Relaxed surfaces of Ga2SbAs (R3m)

Miller indices refer to the conventional cell with roughly a = 4.2 Å, c = 20.4 Å. A slab's termination, or an adsorbate's site, needn't be the most stable one. Unless it was free, the lattice is the bulk crystal's, which may come from another functional.

A (11-20) slab (7 As, 14 Ga and 7 Sb atoms), relaxed in r2SCAN+rVV10:
28
Lattice="7.212 0 0 -2.3988 6.7931 0 0 0 26.758" pbc="T T F"
Sb 2.618 0.8 6.688
As 5.053 4.274 7.114
Ga 2.9 3.255 7.516
Ga -2.028 6.643 7.729
Ga 3.738 0.165 9.027
Sb 1.269 4.351 9.182
As 6.061 0.963 9.307
Ga -1.22 3.47 9.258
Sb 2.492 0.933 11.23
Ga 2.586 3.534 11.289
As 4.893 4.342 11.331
Ga -0.015 0.059 11.353
Ga 3.76 0.134 13.379
As 6.071 0.955 13.379
Ga -1.216 3.464 13.379
Sb 1.276 4.334 13.379
Ga -0.015 0.059 15.405
As 4.893 4.342 15.427
Sb 2.492 0.933 15.528
Ga 2.586 3.534 15.469
As 6.061 0.963 17.451
Ga -1.22 3.47 17.5
Sb 1.269 4.351 17.576
Ga 3.738 0.165 17.731
Ga -2.028 6.643 19.029
Ga 2.9 3.255 19.242
As 5.053 4.274 19.644
Sb 2.618 0.8 20.07

A (01-18) slab (7 As, 14 Ga and 7 Sb atoms), relaxed in r2SCAN+rVV10 with the first 12 atoms held:
28
Lattice="4.1593 0 0 0 11.7692 0 0 0 26.9299" pbc="T T F"
Ga 0 5.923 11.303
As 2.08 4.506 11.379
Sb 2.08 10.389 11.377
Ga 0 0.153 11.464
Ga 2.08 2.983 13.384
As 0 1.566 13.46
Sb 0 7.45 13.459
Ga 2.08 8.982 13.546
Ga 0 0.043 15.465
Sb 2.08 4.51 15.54
As 2.08 10.395 15.541
Ga 0 6.042 15.627
Sb 2.08 4.442 6.848
As 2.08 10.081 7.118
Ga 0 5.737 7.66
Ga 0 11.262 7.745
Ga 2.08 3.224 9.238
Ga 2.08 8.826 9.239
Sb 0 1.63 9.279
As 0 7.446 9.353
As 0 7.577 17.526
Ga 2.08 8.962 17.594
Sb 0 1.54 17.684
Ga 2.08 3.129 17.79
Ga 0 5.709 19.082
Ga 0 11.324 19.358
As 2.08 4.588 19.784
Sb 2.08 9.959 20.078

A (10-11) slab (8 As, 16 Ga and 8 Sb atoms), relaxed in r2SCAN+rVV10 with the first 12 atoms held:
32
Lattice="7.212 0 0 2.3988 7.9653 0 0 0 27.1201" pbc="T T F"
Ga 1.254 1.794 11.147
Ga 2.454 5.777 11.147
As 1.34 3.94 12.461
As 2.539 7.923 12.461
Ga 5.047 0.652 12.886
Ga 6.247 4.635 12.886
Sb 4.945 2.855 14.234
Sb 6.144 6.837 14.234
Ga 2.454 3.605 14.694
Ga 3.653 7.588 14.694
As 1.34 1.768 16.008
As 2.539 5.751 16.008
Sb 3.581 2.624 6.777
Sb 5.156 7.796 6.759
Ga 1.625 3.744 8.089
Ga 2.919 7.915 8.096
As 8.575 6.111 8.885
As 7.191 2.168 9.011
Ga 6.156 6.905 9.092
Ga 4.781 2.834 9.168
Sb 4.954 5.053 10.54
Sb 3.743 1.009 10.674
Ga 6.261 2.429 16.485
Ga 7.433 6.446 16.475
Sb 4.868 0.716 17.855
Sb 6.149 4.625 17.86
Ga 2.309 1.476 18.3
Ga 3.667 5.433 18.263
Ga 8.785 7.362 19.511
As 2.745 3.519 19.627
Ga 8.103 4.98 19.553
As 3.926 7.524 19.64

A (11-26) slab (7 As, 14 Ga and 7 Sb atoms), relaxed in r2SCAN+rVV10 with the first 12 atoms held:
28
Lattice="7.2042 0 0 2.4014 7.9716 0 0 0 25.424" pbc="T T F"
Sb 7.204 0.133 10.688
As 8.405 4.12 10.689
Ga 6.003 4.766 11.084
Ga 4.803 0.949 11.187
As 4.803 3.035 12.463
Sb 6.003 7.02 12.462
Ga 2.401 3.681 12.858
Ga 3.602 7.836 12.962
As 1.201 1.95 14.237
Sb 2.401 5.935 14.237
Ga 6.003 2.596 14.632
Ga 7.204 6.751 14.736
Sb 7.595 3.129 6.844
As 8.274 5.725 7.1
Ga 5.26 3.11 7.934
Ga 6.335 6.693 8.115
Sb 3.619 1.252 8.797
As 4.643 5.195 8.992
Ga 1.089 2.127 9.262
Ga 2.214 5.844 9.313
As 4.722 0.93 15.93
Sb 6.006 4.82 16.05
Ga 2.288 1.614 16.49
Ga 3.6 5.673 16.643
Ga 8.596 7.683 17.486
Ga 7.952 5.267 17.747
As 3.738 7.81 17.883
Sb 2.695 3.652 18.167

A (11-23) slab (14 As, 28 Ga and 14 Sb atoms), relaxed in r2SCAN+rVV10 with the first 20 atoms held:
56
Lattice="7.2042 0 0 -2.4014 14.2227 0 0 0 28.4227" pbc="T T F"
Sb 6.003 6.962 12.111
Sb 4.803 14.073 12.111
Ga 1.201 6.047 12.391
Ga 0 13.159 12.391
As 1.201 3.709 13.106
As 0 10.821 13.106
Ga 3.602 2.985 13.328
Ga 2.401 10.096 13.328
Sb 3.602 0.459 14.1
Sb 2.401 7.57 14.1
Ga 4.803 6.655 14.38
Ga 3.602 13.767 14.38
As 4.803 4.317 15.095
As 3.602 11.429 15.095
Ga 0 3.593 15.316
Ga -1.201 10.705 15.316
Sb 0 1.067 16.089
Sb -1.201 8.178 16.089
Ga 2.401 0.152 16.369
Ga 1.201 7.264 16.369
As 5.033 2.411 7.37
Sb 5.646 5.005 7.691
Sb 4.591 12.758 7.741
Ga 6.965 1.145 8.117
Ga 0.767 4.766 8.762
Ga -0.372 11.968 8.797
As -0.187 9.558 9.058
As 1.389 2.499 9.308
Ga 3.823 1.868 9.454
Ga 1.993 8.99 9.908
Sb 2.407 6.372 10.016
Sb 1.243 13.521 10.073
Ga 4.918 5.417 10.252
Ga 3.674 12.582 10.251
As 4.857 3.169 11.239
As 3.644 10.28 11.154
Ga 0.018 2.389 11.43
Ga -1.166 9.493 11.353
As 1.236 4.906 17.016
As -0.044 12.01 17.083
Ga 2.373 11.248 17.23
Ga 3.652 4.266 17.31
Sb 3.615 1.731 18.073
Sb 2.486 8.72 18.114
Ga 6.055 0.87 18.467
Ga 4.982 7.814 18.492
Ga -0.357 4.382 18.836
As 3.589 12.678 18.91
As 4.712 5.472 19.159
Ga -1.315 11.788 19.338
Ga 2.007 1.109 19.993
Ga 1.013 9.682 20.035
Ga 1.723 12.039 20.348
Sb -0.211 2.345 20.486
Sb -1.49 9.364 20.492
As -0.225 13.218 21.093
